Relaxed point defects in AlNiScO4 (P4122)

Each is one defect in a periodic cell, named by the atoms that it adds and removes. Nearby atoms may have rearranged, and its site needn't be the most stable one. Unless it was free, the lattice is the bulk crystal's, which may come from another functional.

One O vacancy (Al16Ni16O63Sc16), relaxed in r2SCAN+U:
111
Lattice="5.9073 5.9073 -8.3518 5.9073 -5.9073 -8.3518 -5.9073 -5.9073 -8.3518" pbc="T T T"
Ni 4.486 -5.911 -22.968
O 5.952 -4.447 -22.977
Sc 2.948 -7.268 -20.867
O 4.444 -5.862 -20.89
Al 4.42 -4.421 -19.835
O 2.93 -7.386 -18.782
O 2.929 -4.414 -18.798
O 5.864 -4.443 -18.78
Sc 7.283 -2.957 -18.792
O 2.938 -1.487 -18.781
O 8.842 -1.484 -18.784
Al 4.415 -7.394 -17.75
Al 4.429 -1.49 -17.743
O 1.482 -8.888 -16.689
O 1.479 -5.967 -16.694
O 4.448 -5.951 -16.692
Sc 2.953 -4.546 -16.7
Ni 5.911 -4.489 -16.702
O 1.486 -2.973 -16.704
O 4.427 -2.976 -16.711
O 7.396 -2.973 -16.694
O 1.464 -0.048 -16.719
O 4.445 -0.046 -16.691
O 7.37 -0.045 -16.716
O 10.35 -0.05 -16.696
Al 1.487 -1.489 -15.659
Al 7.397 -1.488 -15.657
Al 1.489 -7.409 -15.648
Sc -1.371 -8.868 -14.614
O 0.042 -7.378 -14.6
O 2.977 -7.394 -14.62
Ni -1.408 -5.903 -14.625
Ni 4.491 -5.907 -14.614
O 0.047 -4.442 -14.643
O 2.977 -4.424 -14.606
O 5.954 -4.443 -14.625
Sc -1.36 -2.961 -14.621
Sc 4.539 -2.954 -14.613
O 0.044 -1.464 -14.606
O 2.974 -1.484 -14.624
O 5.953 -1.463 -14.6
O 8.882 -1.482 -14.622
Ni 4.49 0 -14.611
O 2.975 1.479 -14.607
O 5.951 1.463 -14.627
O 8.876 1.481 -14.603
Al 1.483 -4.422 -13.579
Al 1.491 1.484 -13.569
Al 7.389 1.486 -13.566
O -1.486 -8.841 -12.517
O 1.485 -8.843 -12.536
Ni 0 -7.328 -12.527
Sc 2.955 -7.278 -12.527
O -1.463 -5.863 -12.54
O 1.464 -5.865 -12.52
O 4.446 -5.865 -12.536
O -1.483 -2.932 -12.521
O 1.484 -2.936 -12.54
O 4.427 -2.932 -12.515
O 7.391 -2.931 -12.532
Ni -0.001 -1.421 -12.528
Sc 2.955 -1.37 -12.525
Ni 5.91 -1.415 -12.52
O 1.464 0.041 -12.514
O 4.449 0.046 -12.528
O 7.359 0.058 -12.492
Al -1.488 -4.417 -11.485
Al 4.423 -4.419 -11.482
Al 4.46 1.494 -11.461
O -0.04 -7.375 -10.451
O -0.044 -1.466 -10.451
O 5.868 4.421 -10.452
Ni 1.42 -5.908 -10.442
O -2.975 -4.424 -10.449
O -0.045 -4.446 -10.429
O 2.935 -4.426 -10.449
O 5.868 -4.439 -10.428
Sc 1.368 -2.956 -10.442
Sc 7.283 -2.934 -10.432
O 2.93 -1.487 -10.43
O 5.86 -1.447 -10.443
Ni 1.42 -0.001 -10.439
Ni 7.246 0.085 -10.395
O 2.946 1.478 -10.447
Sc 7.313 2.97 -10.429
Al 4.414 -1.491 -9.396
Al 4.421 4.411 -9.399
Sc -2.953 -4.54 -8.353
Ni 0 -4.489 -8.352
Sc 2.953 -4.541 -8.352
Ni 5.907 -4.492 -8.353
O -1.485 -2.974 -8.362
O 4.423 -2.976 -8.359
O 1.47 -0.044 -8.364
O 4.456 -0.042 -8.351
Sc 2.962 1.37 -8.352
Ni 5.94 1.39 -8.447
O 4.439 2.922 -8.374
O 1.483 -2.975 -8.344
Al 1.487 -1.489 -7.311
Sc -1.37 -2.955 -6.265
O 0.046 -1.466 -6.253
O 2.975 -1.484 -6.275
O 2.976 1.482 -6.256
Al 1.491 1.491 -5.217
O -1.479 -2.932 -4.17
O 1.477 -2.939 -4.17
Ni 0.001 -1.421 -4.177
Sc 2.957 -1.365 -4.186
O 1.466 0.043 -4.164
Ni 1.418 0.003 -2.09
